Relaxed surfaces of Tl2Sr2O5 (Cmc21)

Miller indices refer to the conventional cell with roughly a = 3.5 Å, b = 11.5 Å, c = 13.9 Å. A slab's termination, or an adsorbate's site, needn't be the most stable one. Unless it was free, the lattice is the bulk crystal's, which may come from another functional.

A (130) slab (40 O, 16 Sr and 16 Tl atoms), relaxed in r2SCAN with the first 30 atoms held:
72
Lattice="7.8234 0 0 0 13.9047 0 0 0 25.5515" pbc="T T F"
Tl 7.679 5.472 10.919
O 2.582 1.952 11.028
Sr 0.078 1.573 11.123
O 5.277 6.195 11.108
O 5.637 0.481 11.437
Tl 2.968 6.953 11.381
O 0.509 7.433 11.517
Tl 3.179 0.001 11.574
Sr 6.068 8.525 11.831
O 0.869 13.147 11.846
O 3.564 8.904 11.926
Tl 6.291 12.425 12.035
O 3.883 11.994 12.218
Sr 1.613 10.647 12.527
O 6.971 10.578 12.657
O 4.623 3.626 12.895
Sr 2.158 3.695 13.025
O 7.711 5.042 13.333
Tl 5.303 5.472 13.516
O 0.207 1.952 13.625
Sr 5.526 1.573 13.72
O 2.902 6.195 13.705
O 3.262 0.481 14.034
Tl 0.592 6.953 13.978
O 5.957 7.433 14.114
Tl 0.803 0.001 14.171
Sr 3.693 8.525 14.429
O 6.317 13.147 14.444
O 1.189 8.904 14.524
Tl 3.916 12.425 14.632
O 1.482 3.578 7.749
Sr 6.833 3.785 7.951
O 4.614 5.014 8.241
Sr 2.525 1.507 8.448
Tl 2.178 5.375 8.417
O 5.015 1.915 8.463
O 7.604 6.131 8.649
Tl 5.248 6.884 8.847
O 0.284 0.428 8.871
O 2.77 7.324 8.933
Tl 5.58 0.047 9.087
Sr 0.547 8.449 9.144
O 5.846 8.804 9.332
O 3.284 13.142 9.326
Tl 0.879 12.457 9.52
O 6.243 12.057 9.648
O 1.562 10.56 9.886
Sr 4.07 10.694 9.883
O 6.958 3.597 10.334
Sr 4.507 3.668 10.466
O 2.257 5.008 10.807
O 1.514 11.96 14.744
Sr 7.088 10.62 15.086
O 4.637 10.549 15.217
O 2.209 3.607 15.665
Sr 7.524 3.742 15.668
O 5.351 5.104 15.903
Tl 2.892 5.505 16.032
O 5.748 1.852 16.219
O 0.487 6.19 16.226
Sr 3.224 1.497 16.407
Tl 6.015 6.999 16.464
O 1.001 0.372 16.619
O 3.487 7.381 16.68
Tl 6.347 13.836 16.704
O 3.99 13.083 16.903
Sr 1.246 8.46 17.103
O 6.58 8.867 17.089
Tl 1.593 12.328 17.134
O 6.98 11.967 17.311
Sr 4.761 10.737 17.601
O 2.289 10.531 17.802

A (131) slab (50 O, 20 Sr and 20 Tl atoms), relaxed in r2SCAN with the first 35 atoms held:
90
Lattice="7.8234 0 0 2.3752 14.1452 0 0 0 28.1832" pbc="T T F"
Tl 2.968 5.899 11.929
O 8.332 6.345 12.151
Sr 6.068 7.361 12.66
O 4.623 2.35 12.806
O 3.564 7.717 12.823
Sr 2.158 2.394 12.947
Sr 5.526 0.18 13.241
O 0.207 0.57 13.217
O 5.637 13.194 13.349
Tl 3.179 12.697 13.395
O 7.711 3.661 13.498
O 8.692 11.902 13.524
Tl 6.291 11.157 13.577
Sr 1.613 9.319 13.734
O 3.883 10.7 13.678
Tl 5.303 4.051 13.757
O 6.971 9.228 13.849
O 2.902 4.727 14.075
Tl 8.416 5.422 14.482
O 5.957 5.868 14.704
Sr 3.693 6.884 15.214
O 2.248 1.873 15.36
O 9.012 7.24 15.377
Sr 7.606 1.917 15.5
O 5.655 0.094 15.771
Sr 5.526 13.849 15.794
Tl 8.627 12.221 15.949
O 3.262 12.717 15.902
O 5.336 3.185 16.051
Tl 3.916 10.68 16.13
O 6.317 11.425 16.077
O 9.332 10.223 16.231
Tl 2.928 3.574 16.31
Sr 7.061 8.842 16.287
O 4.596 8.751 16.402
O 1.497 3.244 7.72
Sr 2.518 1.066 8.007
Sr 6.844 3.392 7.971
O 5.012 1.497 8.133
O 2.616 14.068 8.258
Tl 7.939 13.686 8.445
O 4.652 4.564 8.492
Tl 3.139 12.095 8.538
O 5.679 12.892 8.519
O 8.555 11.679 8.631
Tl 2.243 4.851 8.729
O 3.925 10.257 8.666
Sr 6.291 10.519 8.726
O 7.626 5.569 9.1
Tl 5.314 6.308 9.412
O 2.874 6.665 9.612
Sr 8.522 7.702 10.033
O 5.996 8.184 10.089
O 6.954 2.769 10.281
Sr 4.509 2.824 10.425
O 2.575 1.066 10.588
Sr 0.113 0.657 10.687
O 8.014 13.667 10.834
Tl 5.528 13.187 10.853
O 2.249 4.089 10.994
O 3.213 12.34 10.987
Sr 3.93 9.751 11.117
O 6.219 11.153 11.13
Tl 8.649 11.608 11.093
Tl 7.67 4.503 11.204
O 9.292 9.64 11.246
O 5.269 5.225 11.552
O 8.364 4.23 16.621
Tl 6.045 4.953 17.044
O 3.575 5.426 17.229
Sr 1.34 6.489 17.806
O 7.681 1.334 18.022
O 6.683 6.742 18.008
Sr 5.169 1.443 18.113
O 5.728 13.693 18.291
Tl 6.274 11.697 18.445
O 8.772 12.237 18.437
Sr 3.218 13.293 18.428
O 3.961 10.954 18.499
O 3.036 2.803 18.585
Tl 9.351 10.244 18.639
Tl 0.578 3.111 18.737
O 6.92 9.762 18.732
Sr 4.625 8.445 18.855
O 2.167 8.37 18.996
O 6.039 3.738 19.084
Tl 3.642 4.585 19.482
O 1.186 4.836 19.724
Sr 6.754 5.694 20.257
O 4.45 6.237 20.329
